Relaxed structures: amorphous Al42Si32La26 oxide

A learned potential made each cell by melting and quenching, and DFT then relaxed it at 0 K.

A cell of the glass, with its volume free (Al16La10O63Si12), relaxed in r2SCAN+rVV10:
101
Lattice="10.9942 0 0 0 10.9942 0 0 0 10.9942" pbc="T T T"
Si 7.346 1.788 0.003
O 7.762 3.383 0.049
La 4.05 10.93 0.126
O 4.94 6.799 0.239
Al 9.415 10.762 0.253
Al 9.022 4.587 0.533
Al 1.149 0.811 0.813
La 5.831 4.785 0.811
O 8.14 6.084 0.931
Si 3.957 7.899 0.88
O 1.308 2.523 1.037
O 3.699 3.73 1.086
O 8.143 9.883 1.111
O 6.614 1.18 1.309
O 10.478 0.596 1.379
O 5.022 9.039 1.486
La 1 8.682 1.613
O 9.99 3.938 1.709
O 2.173 10.732 1.767
O 3.061 7.473 2.153
O 1.719 4.657 2.324
Al 0.431 3.434 2.43
Al 7.419 10.93 2.35
O 7.335 4.391 2.614
Si 3.177 4.107 2.678
Al 8.045 6.192 2.809
O 6.742 7.366 2.802
Al 10.243 0.542 3.141
Al 5.677 8.675 3.147
O 9.748 6.641 3.287
O 4.048 5.341 3.355
O 8.55 0.631 3.464
O 10.901 9.935 3.468
O 6.373 10.209 3.527
O 0.228 1.998 3.574
O 1.233 7.034 3.734
O 3.202 2.923 3.784
Al 3.097 6.858 3.9
O 0.053 4.369 4.093
Si 0.015 5.979 4.059
Si 7.482 3.893 4.166
O 4.306 8.372 4.317
O 7.762 5.48 4.641
O 8.71 3.04 4.728
O 6.152 3.154 4.696
Al 10.412 2.903 5.048
La 2.253 1.203 5.111
O 4.289 10.977 5.136
La 10.898 8.823 5.376
O 2.138 9.539 5.39
La 6.715 0.73 5.48
Si 3.76 9.485 5.466
O 10.956 6.278 5.731
O 3.056 6.429 5.678
O 10.728 1.256 5.843
La 4.46 4.423 5.852
O 8.697 7.787 6.089
Al 7.957 6.252 6.178
O 10.863 3.686 6.613
O 9.391 10.242 6.579
O 2.952 2.916 6.804
O 6.776 9.632 6.81
Si 10.64 5.218 6.943
O 6.434 5.797 6.903
O 4.096 9.037 7.019
Si 9.781 0.761 7.091
O 8.404 1.609 7.181
Al 8.298 9.018 7.236
O 9.052 5.382 7.278
O 5.877 3.024 7.523
O 5.404 0.445 7.619
O 2.047 0.773 7.645
La 2.687 7.262 7.793
Al 5.512 9.599 8.032
Si 2.555 2.228 8.235
O 4.23 5.647 8.201
O 0.549 5.787 8.193
O 0.75 9.085 8.246
Si 5.37 1.802 8.435
La 8.051 3.56 8.45
Si 5.765 6.154 8.367
O 10.509 0.633 8.505
O 5.875 7.754 8.594
Al 1.036 10.821 8.755
O 8.762 8.602 8.885
O 3.915 1.911 9.145
O 1.776 3.088 9.333
Al 10.451 8.572 9.38
O 6.608 5.36 9.511
O 6.251 1.899 9.806
Si 0.221 5.654 9.846
O 5.564 9.911 9.802
O 9.898 4.703 9.97
O 1.803 0.317 10.249
O 10.867 7.16 10.301
O 8.586 1.009 10.388
O 1.56 5.293 10.632
O 10.628 9.675 10.701
La 7.032 8.143 10.775
O 2.957 8.646 10.851
Al 2.129 3.683 10.986

A cell of the glass, with its volume free (Al16La10O63Si12), relaxed in r2SCAN+rVV10:
101
Lattice="10.9776 0 0 0 10.9776 0 0 0 10.9776" pbc="T T T"
La 3.37 1.628 0.066
Si 7.488 10.395 0.141
O 1.032 6.398 0.307
Si 7.15 6.397 0.37
La 4.564 9.02 0.386
O 3.409 6.917 0.476
Si 1.065 3.684 0.565
O 5.348 2.431 0.733
O 6.491 4.958 0.729
Al 10.974 0.683 0.817
Si 8.446 2.222 0.907
O 8.655 9.533 0.894
O 1.133 2.055 1.053
O 2.495 4.247 1.075
O 6.231 10.378 1.15
O 10.776 4.265 1.434
Al 2.399 5.948 1.629
O 9.708 1.521 1.663
O 3.209 10.701 1.652
Al 6.084 3.615 1.767
O 7 7.321 1.751
O 0.589 10.37 1.806
O 7.518 2.646 2.172
O 9.761 7.396 2.153
Al 10.444 5.804 2.392
Al 8.327 8.43 2.364
Si 1.956 10.514 2.675
O 1.119 5.962 2.937
O 4.871 8.703 3.033
O 3.362 6.274 3.139
O 5.222 4.178 3.156
La 6.289 0.102 3.448
La 0.119 2.678 3.409
O 2.214 9.12 3.544
O 7.838 9.615 3.536
O 9.645 4.873 3.671
O 1.835 0.781 3.763
O 2.198 3.86 3.863
La 5.577 6.512 3.879
Si 3.744 9.102 4.11
Si 2.269 5.546 4.212
Al 3.972 3.699 4.272
O 4.038 10.593 4.645
O 7.827 7.083 4.721
Al 8.525 5.467 4.818
O 4.285 2.156 4.944
Al 2.974 0.985 5.266
O 3.674 5.125 5.3
O 6.797 1.31 5.442
O 7.113 4.618 5.37
O 1.262 6.044 5.426
O 4 8.059 5.374
O 10.285 0.845 5.578
O 10.567 3.363 5.691
O 10.08 8.621 5.97
O 1.697 1.949 6.128
Al 10.972 5.033 6.113
Al 8.697 7.607 6.216
O 9.455 5.915 6.289
Si 0.127 1.998 6.424
Al 10.031 10.272 6.423
Al 5.328 1.626 6.468
Al 7.841 1.312 6.843
Si 6.987 4.092 6.885
Si 4.525 8.469 6.91
O 5.682 9.574 6.92
O 3.838 0.801 6.953
O 5.551 3.339 7.079
O 8.504 10.684 7.168
O 8.158 3.002 7.31
La 1.09 7.752 7.467
O 5.042 7.087 7.555
O 7.684 8.023 7.612
O 3.205 9.147 7.611
O 0.641 4.82 7.668
O 0.278 10.204 7.715
O 6.457 0.943 7.94
La 2.91 4.22 7.878
O 10.759 1.766 8.008
Al 7.058 9.936 7.952
O 7.102 5.193 8.107
Al 3.434 10.782 8.338
Al 6.561 6.874 8.42
Si 0.459 0.455 8.778
O 2.563 6.291 8.921
O 10.495 7.193 8.859
O 2.025 0.674 9.02
O 4.063 3.038 9.339
La 9.912 4.863 9.319
La 6.328 2.778 9.58
O 7.176 9.759 9.683
O 4.336 10.737 9.823
O 0.889 3.662 9.972
O 1.806 8.558 10.013
O 6.249 7.086 10.145
O 10.687 0.128 10.177
Si 2.225 7.024 10.304
O 8.606 3.306 10.707
O 8.681 6.344 10.811
O 7.837 0.999 10.932
La 10.427 8.283 10.85

A cell of the glass, with its volume free (Al15La9O60Si12), relaxed in r2SCAN+rVV10:
96
Lattice="10.9641 0 0 0 10.9641 0 0 0 10.9641" pbc="T T T"
O 6.617 0.981 0.021
Si 7.814 10.9 0.027
Al 3.094 1.248 0.139
O 9.297 3.899 0.097
Al 10.897 4.672 0.193
O 8.55 7.904 0.163
O 10.787 6.386 0.403
Si 10.172 7.864 0.361
O 2.631 10.741 0.904
Si 2.961 9.205 1.133
O 4.005 2.283 1.171
O 7.366 6.087 1.409
La 10.703 1.562 1.555
O 0.466 3.766 1.574
O 7.646 10.284 1.562
O 1.713 8.564 1.928
O 10.168 8.568 1.886
O 4.311 8.915 1.959
O 8.583 1.878 2.333
La 7.553 3.912 2.286
Si 4.559 2.449 2.65
O 5.096 4.045 2.728
Al 7.394 0.651 2.754
La 7.739 8.185 2.785
Si 0.476 8.993 2.846
O 2.818 5.447 2.917
O 5.962 1.665 2.981
O 5.187 6.695 3.117
O 0.366 10.598 3.158
Si 4.321 5.334 3.431
Si 4.674 8.257 3.416
La 0.829 4.681 3.608
O 9.466 5.364 3.589
O 3.366 2.188 3.694
O 6.005 9.029 3.851
O 8.107 10.763 4.133
O 0.017 2.227 4.167
O 0.486 8.177 4.211
O 3.413 8.224 4.369
Al 0.367 0.584 4.641
O 7.264 4.575 4.611
Si 8.504 5.594 4.87
O 4.354 5.021 5.035
O 8.126 7.205 4.982
Al 1.933 7.798 5.137
Al 2.842 2.124 5.332
Si 8.509 0.172 5.641
O 1.847 0.634 5.632
O 1.692 6.155 5.62
O 1.849 3.558 5.708
O 10.155 0.149 5.886
Al 2.89 4.968 6.012
O 8.16 1.706 6.076
O 9.158 5.135 6.311
O 4.198 2.34 6.384
La 10.201 2.943 6.454
La 6.293 3.312 6.54
Al 7.725 8.157 6.455
O 2.044 8.74 6.585
O 5.996 8.102 6.731
O 7.99 9.945 6.653
Al 2.194 10.442 6.978
O 6.485 5.566 7.412
Al 5.126 6.697 7.366
O 3.73 0.005 7.534
O 3.718 5.442 7.481
O 8.66 7.42 7.722
Al 8.208 5.729 7.841
Al 4.166 1.689 8.064
O 6.101 1.291 8.162
O 0.073 1.96 8.335
La 5.719 9.919 8.332
O 8.47 3.874 8.379
O 1.153 10.178 8.376
O 2.602 2.981 8.528
O 4.248 7.725 8.548
La 9.911 10.502 8.714
O 5.043 3.349 8.767
La 1.703 7.93 8.751
Al 3.687 4.411 8.948
Si 1.16 2.732 9.277
O 0.664 4.243 9.626
O 7.688 9.963 9.666
O 4.223 1.159 9.804
O 7.933 5.747 9.769
Al 5.856 2.088 9.864
Si 8.133 4.073 9.961
O 3.6 5.577 10.204
Al 4.326 7.134 10.227
O 10.852 8.716 10.151
O 1.472 1.844 10.611
O 6.826 3.455 10.618
O 5.997 7.466 10.561
O 3.126 8.355 10.718
O 9.36 0.51 10.819
Si 7.389 6.785 10.931

A cell of the glass, with its volume free (Al16La10O63Si12), relaxed in r2SCAN+rVV10:
101
Lattice="11.0623 0 0 0 11.0623 0 0 0 11.0623" pbc="T T T"
O 0.862 4.201 0.133
O 7.059 4.544 0.268
O 5.657 2.285 0.409
O 2.356 1.482 0.656
Al 4.365 9.507 0.927
O 8.92 0.232 0.958
O 9.15 8.26 0.999
Al 1.322 2.785 1.079
O 10.76 2.198 1.17
La 7.072 6.653 1.187
O 2.2 6.004 1.418
Al 6.623 3.171 1.636
O 9.165 5.579 1.604
Al 10.859 8.082 1.626
O 8.348 2.697 1.668
Si 9.454 1.545 1.803
O 2.954 9.93 1.836
O 5.709 9.253 2.059
O 2.373 3.538 2.354
O 0.136 9.595 2.397
La 3.756 1.412 2.728
O 6.192 4.603 2.665
Si 2.507 5.121 2.748
La 8.691 9.689 2.939
O 6.042 2.018 2.967
Al 1.713 10.04 3.053
O 9.699 0.804 3.214
O 3.952 5.64 3.238
O 10.578 7.29 3.205
Al 9.258 6.092 3.262
O 1.555 0.679 3.525
O 7.865 7.227 3.558
Al 5.596 9.821 3.755
Si 5.214 4.868 3.934
O 1.418 5.473 3.88
O 10.874 2.951 4.14
O 7.023 10.847 4.099
Al 0.066 1.224 4.213
O 4.156 10.653 4.246
Al 6.863 1.531 4.413
O 1.675 8.94 4.479
O 4.463 3.562 4.619
O 9.215 5 4.623
Al 0.098 8.194 4.656
O 8.275 2.481 4.92
Si 9.565 3.448 4.901
O 5.66 8.492 4.903
O 5.969 5.697 5.061
Al 6.839 7.199 5.055
O 9.845 9.301 5.075
Si 1.454 5.883 5.428
O 10.681 0.632 5.775
O 0.169 6.819 5.788
O 5.989 1.955 5.932
O 2.814 6.605 5.904
La 3.574 8.983 6.012
Si 4.663 2.895 6.127
O 3.369 1.924 6.29
O 1.357 4.5 6.331
Si 9.959 10.383 6.342
O 9.971 3.447 6.539
O 7.723 7.407 6.556
O 8.497 10.758 6.965
O 2.234 10.842 7.121
Si 0.363 3.606 7.311
O 4.626 3.99 7.301
La 9.187 5.861 7.425
Si 2.491 1.342 7.512
O 10.821 9.6 7.465
La 7.924 2.039 7.597
O 1.092 2.208 7.573
La 2.918 5.642 8.061
O 5.075 8.896 8.243
Al 1.315 9.784 8.169
O 2.139 8.228 8.257
La 7.493 9.02 8.271
O 8.021 4.205 8.597
O 0.013 4.534 8.56
O 6.015 1.845 8.828
O 3.109 1.404 8.988
O 4.82 6.399 9.051
O 9.083 7.304 9.241
La 5.599 4.017 9.597
Si 4.982 7.92 9.551
O 9.075 1.649 9.767
O 9.44 9.973 9.797
O 1.759 10.132 9.875
O 1.852 6.44 9.987
Al 1.996 8.237 10.103
O 7.126 10.912 10.144
Al 5.761 0.956 10.322
Si 8.689 0.212 10.391
Al 2.783 0.432 10.41
O 3.366 4.441 10.432
O 6.363 8.039 10.392
Al 9.796 8.378 10.395
O 3.781 8.315 10.694
La 9.397 4.022 10.766
O 4.448 10.934 10.886
Si 2.106 5.241 11.019
O 0.4 8.14 11.028
